Relaxed structures from a DFT study of gaseous Co(EtCp)H; name: (ethylcyclopentadienyl)hydridocobalt

They can include metastable forms and fragments. An ion may have rearranged or come apart. Learned potentials proposed many of the starting structures.

The neutral form of Co(EtCp)H (7 C, 1 Co and 10 H atoms, quartet), relaxed in ωB97X-D3(BJ):
18
pbc="F F F"
Co 1.76 0.411 -0.644
C 0.692 0.778 1.295
C -0.205 0.03 0.483
C -1.573 0.477 0.036
C -1.942 0.042 -1.383
C 0.436 -1.204 0.174
C 1.715 -1.223 0.804
C 1.875 0.01 1.502
H 0.5 1.779 1.686
H -2.32 0.084 0.75
H -1.625 1.574 0.116
H -1.968 -1.056 -1.474
H -2.938 0.42 -1.661
H -1.209 0.424 -2.11
H 0.022 -2 -0.445
H 2.433 -2.044 0.775
H 2.737 0.304 2.101
H 1.611 1.195 -2.004

The cation of Co(EtCp)H (7 C, 1 Co and 10 H atoms, charge +1, triplet), relaxed in ωB97X-D3(BJ):
18
pbc="F F F"
Co 1.62 -0.937 1.901
C 1.377 0.389 0.16
C 0.419 -0.757 -0.109
C -0.373 -0.647 -1.44
C -1.222 0.616 -1.533
C -0.437 -0.754 1.145
C -0.129 0.336 1.924
C 1.008 1.053 1.306
H 2.168 0.694 -0.529
H 0.354 -0.69 -2.266
H -1.002 -1.547 -1.53
H -0.607 1.528 -1.477
H -1.757 0.638 -2.494
H -1.978 0.662 -0.733
H -1.25 -1.46 1.326
H -0.639 0.638 2.841
H 1.464 1.964 1.698
H 0.985 -1.723 -0.189

The anion of Co(EtCp)H (7 C, 1 Co and 10 H atoms, charge -1, triplet), relaxed in ωB97X-D3(BJ):
18
pbc="F F F"
Co 1.566 0.325 -0.813
C 0.749 0.792 1.226
C -0.214 0.023 0.513
C -1.607 0.475 0.15
C -1.992 0.188 -1.304
C 0.361 -1.258 0.247
C 1.685 -1.264 0.783
C 1.926 -0.004 1.392
H 0.602 1.813 1.584
H -2.345 -0.003 0.824
H -1.679 1.561 0.338
H -1.966 -0.894 -1.513
H -3.009 0.553 -1.534
H -1.273 0.668 -1.988
H -0.126 -2.088 -0.269
H 2.392 -2.094 0.729
H 2.846 0.303 1.893
H 2.083 0.903 -2.259
